Relaxed crystal structures

NaSiB (P63/mmc), relaxed in r2SCAN+rVV10:
{"group": "P6_3/mmc", "cell": {"a": 3.461, "c": 9.144}, "sites": [["Na", "2a", 0, 0, 0], ["B", "2c", "1/3", "2/3", 0.25], ["Si", "2d", "1/3", "2/3", 0.75]]}

Na2BeSi3 (Pmma), relaxed in r2SCAN+rVV10:
{"group": "Pmma", "cell": {"a": 9.197, "b": 3.885, "c": 6.751}, "sites": [["Na", "2a", 0, 0, 0], ["Na", "2d", 0, 0.5, 0.5], ["Be", "2e", 0.25, 0, 0.3217], ["Si", "2e", 0.25, 0, 0.6489], ["Si", "2f", 0.25, 0.5, 0.1763], ["Si", "2f", 0.25, 0.5, 0.8383]]}

Na4Be3Si3As2 (Pmm2), relaxed in r2SCAN+rVV10:
{"group": "Pmm2", "cell": {"a": 9.02, "b": 3.851, "c": 6.677}, "sites": [["Na", "2e", 0.2548, 0, 0], ["Na", "2f", 0.2568, 0.5, 0.4908], ["Be", "1a", 0, 0, 0.3176], ["Si", "1a", 0, 0, 0.6444], ["Si", "1b", 0, 0.5, 0.1738], ["Si", "1b", 0, 0.5, 0.8347], ["Be", "1c", 0.5, 0, 0.663], ["As", "1c", 0.5, 0, 0.3289], ["Be", "1d", 0.5, 0.5, 0.1616], ["As", "1d", 0.5, 0.5, 0.8291]]}

Na2LiBe3As3 (P-6m2), relaxed in r2SCAN+rVV10:
{"group": "P-6m2", "cell": {"a": 3.783, "c": 12.891}, "sites": [["Na", "2g", 0, 0, 0.171], ["Li", "1b", 0, 0, 0.5], ["As", "1c", "1/3", "2/3", 0], ["Be", "1e", "2/3", "1/3", 0], ["As", "2i", "2/3", "1/3", 0.3433], ["Be", "2h", "1/3", "2/3", 0.3455]]}

LiBeAs (P63/mmc), relaxed in r2SCAN+rVV10:
{"group": "P6_3/mmc", "cell": {"a": 3.756, "c": 7.579}, "sites": [["Li", "2a", 0, 0, 0], ["Be", "2c", "1/3", "2/3", 0.25], ["As", "2d", "1/3", "2/3", 0.75]]}

Na2LiBe3As3 (P3m1), relaxed in r2SCAN+rVV10:
{"group": "P3m1", "cell": {"a": 3.788, "c": 12.667}, "sites": [["Li", "1a", 0, 0, 0], ["Na", "1a", 0, 0, 0.3216], ["Na", "1a", 0, 0, 0.674], ["As", "1b", "1/3", "2/3", 0.1477], ["Be", "1c", "2/3", "1/3", 0.1421], ["As", "1c", "2/3", "1/3", 0.4961], ["Be", "1b", "1/3", "2/3", 0.4957], ["As", "1c", "2/3", "1/3", 0.8522], ["Be", "1b", "1/3", "2/3", 0.8576]]}

Na2LiBe3As3 (R3m), relaxed in r2SCAN+rVV10:
{"group": "R3m", "cell": {"a": 3.8, "c": 38.963}, "sites": [["Na", "3a", 0, 0, 0.0582], ["Na", "3a", 0, 0, 0.9451], ["Li", "3a", 0, 0, 0.8414], ["As", "3a", 0, 0, 0.3328], ["Be", "3a", 0, 0, 0.6671], ["As", "3a", 0, 0, 0.7776], ["Be", "3a", 0, 0, 0.4476], ["As", "3a", 0, 0, 0.5524], ["Be", "3a", 0, 0, 0.2193]]}

Na2LiBe3As3 (C2), relaxed in r2SCAN+rVV10:
{"group": "C2", "cell": {"a": 3.79, "b": 6.549, "c": 12.892, "beta": 92.79}, "sites": [["Li", "2b", 0, 0, 0.5], ["Na", "4c", 0.0275, 0.002, 0.1712], ["As", "2a", 0, 0.3352, 0], ["Be", "2a", 0, 0.6687, 0], ["As", "4c", 0.0547, 0.6688, 0.3435], ["Be", "4c", 0.0519, 0.3349, 0.3455]]}
